Relaxed structures: P63/mmc Hf(0001) on Fm-3m Cu(110)

8 cells of Hf(0001) on 8 of Cu(110), with [1-540] along [3-3-2]; the film is strained by +4.1% and −1.4% in the plane and −0.8% along its normal. The learned potential PET-MAD placed the film on the substrate, for up to three pairs of terminations. DFT then relaxed up to 6 Å on each side of the interface, with the rest of the substrate held and the rest of the film rigid, and the same atoms of each slab alone.

The interface (Cu80Hf40), relaxed in r2SCAN+rVV10:
120
Lattice="-7.5718 -3.5694 0 5.0479 -7.1388 0 0 0 38.4" pbc="T T F"
Cu -3.782 -8.925 7.661
Cu -1.258 -8.925 7.661
Cu -6.306 -5.356 7.661
Cu -3.782 -5.356 7.661
Cu -1.258 -5.356 7.661
Cu 1.266 -5.356 7.661
Cu -3.782 -1.787 7.661
Cu -1.258 -1.787 7.661
Cu -5.044 -7.141 8.796
Cu -2.52 -7.141 8.796
Cu 0.004 -7.141 8.796
Cu 2.528 -7.141 8.796
Cu -7.568 -3.571 8.796
Cu -5.044 -3.571 8.796
Cu -2.52 -3.571 8.796
Cu 0.004 -3.571 8.796
Cu -3.781 -8.923 10.094
Cu -1.257 -8.923 10.094
Cu -6.305 -5.354 10.094
Cu -3.781 -5.354 10.094
Cu -1.257 -5.354 10.094
Cu 1.267 -5.354 10.094
Cu -3.781 -1.785 10.094
Cu -1.257 -1.785 10.094
Cu -5.046 -7.139 11.329
Cu -2.523 -7.139 11.329
Cu 0.001 -7.139 11.329
Cu 2.525 -7.139 11.329
Cu -7.57 -3.57 11.329
Cu -5.046 -3.57 11.329
Cu -2.523 -3.57 11.329
Cu 0.001 -3.57 11.329
Cu -1.262 -8.924 12.567
Cu -3.786 -5.354 12.567
Cu -1.262 -5.354 12.567
Cu 1.262 -5.354 12.567
Cu 3.786 -5.354 12.567
Cu -3.786 -1.785 12.567
Cu -1.262 -1.785 12.567
Cu 1.262 -1.785 12.567
Cu -2.523 -10.7 13.847
Cu -2.527 -7.148 13.837
Cu 0.001 -7.139 13.836
Cu 2.526 -7.132 13.836
Cu -5.052 -3.567 13.826
Cu -2.522 -3.569 13.812
Cu 0.005 -3.574 13.83
Cu 2.523 -3.582 13.844
Cu -1.268 -8.916 15.131
Cu 1.254 -8.922 15.073
Cu -3.791 -5.353 15.067
Cu -1.253 -5.36 15.073
Cu 1.267 -5.365 15.129
Cu 3.787 -5.358 15.129
Cu -1.254 -1.791 15.072
Cu 1.263 -1.785 15.098
Cu 2.526 -7.162 16.336
Cu -2.523 -7.12 16.345
Cu -5.115 -3.581 16.322
Cu -2.521 -3.574 16.274
Cu 0.069 -3.561 16.332
Cu -5.029 -7.139 16.36
Cu 0.001 -7.143 16.355
Cu 5.032 -7.144 16.372
Cu -3.814 -5.261 17.549
Cu -3.887 -1.918 17.55
Cu -1.152 -5.222 17.552
Cu -1.227 -1.882 17.562
Cu -3.785 -8.921 17.701
Cu 1.259 -1.801 17.691
Cu -1.344 -8.923 17.774
Cu 1.347 -5.357 17.768
Cu 2.419 -7.494 18.738
Cu -2.393 -6.764 18.741
Cu 0.024 -7.159 18.785
Cu -4.809 -7.084 18.839
Cu -2.541 -3.558 18.786
Cu 4.81 -7.187 18.853
Cu -5.152 -3.613 18.875
Cu 0.079 -3.56 18.902
Hf 0.627 -8.876 20.726
Hf -0.56 -5.543 20.742
Hf -2.646 -8.037 20.839
Hf -3.609 -4.918 20.769
Hf -1.391 -2.366 20.845
Hf 2.601 -6.424 20.958
Hf -6.702 -3.883 21.077
Hf 1.656 -3.387 21.091
Hf -0.828 -7.55 23.235
Hf 2.296 -8.377 23.327
Hf -3.926 -6.631 23.318
Hf -1.81 -4.349 23.268
Hf -4.859 -3.523 23.323
Hf -3.112 -9.687 23.362
Hf 1.278 -5.278 23.364
Hf 0.34 -2.126 23.411
Hf 0.473 -8.778 25.827
Hf -2.682 -7.886 25.827
Hf 2.681 -6.548 25.827
Hf -0.474 -5.655 25.827
Hf -3.628 -4.763 25.827
Hf -6.783 -3.871 25.827
Hf 1.735 -3.424 25.827
Hf -1.42 -2.532 25.827
Hf -3.037 -9.748 28.374
Hf 2.326 -8.41 28.374
Hf -0.829 -7.517 28.374
Hf -3.984 -6.625 28.374
Hf 1.38 -5.286 28.374
Hf -1.775 -4.394 28.374
Hf -4.93 -3.502 28.374
Hf 0.433 -2.163 28.374
Hf 0.504 -8.817 30.767
Hf -2.651 -7.925 30.767
Hf 2.712 -6.586 30.767
Hf -0.443 -5.694 30.767
Hf -3.598 -4.802 30.767
Hf -6.752 -3.909 30.767
Hf 1.766 -3.463 30.767
Hf -1.389 -2.571 30.767

The strained slab of P63/mmc Hf(0001) alone (Hf40), relaxed in r2SCAN+rVV10:
40
Lattice="-7.5718 -3.5694 0 5.0479 -7.1388 0 0 0 23.04" pbc="T T F"
Hf 0.496 -8.832 6.625
Hf -2.658 -7.94 6.624
Hf 2.704 -6.6 6.625
Hf -0.45 -5.708 6.624
Hf -3.606 -4.815 6.624
Hf -6.761 -3.924 6.624
Hf 1.757 -3.477 6.623
Hf -1.395 -2.587 6.623
Hf -3.033 -9.777 8.987
Hf -0.825 -7.546 8.986
Hf -3.98 -6.654 8.985
Hf 1.383 -5.315 8.986
Hf -1.772 -4.424 8.986
Hf -4.926 -3.532 8.986
Hf 0.437 -2.193 8.986
Hf -2.716 -1.301 8.985
Hf 0.477 -8.794 11.52
Hf -2.678 -7.901 11.52
Hf 2.685 -6.563 11.52
Hf -0.47 -5.67 11.52
Hf -3.625 -4.778 11.52
Hf -6.78 -3.886 11.52
Hf 1.738 -3.44 11.52
Hf -1.416 -2.547 11.52
Hf -3.033 -9.763 14.067
Hf -0.825 -7.533 14.067
Hf -3.98 -6.64 14.067
Hf 1.383 -5.302 14.067
Hf -1.771 -4.409 14.067
Hf -4.926 -3.517 14.067
Hf 0.437 -2.178 14.067
Hf -2.718 -1.286 14.067
Hf 0.508 -8.832 16.459
Hf -2.647 -7.94 16.459
Hf 2.716 -6.602 16.459
Hf -0.439 -5.709 16.459
Hf -3.594 -4.817 16.459
Hf -6.749 -3.924 16.459
Hf 1.77 -3.478 16.459
Hf -1.385 -2.586 16.459
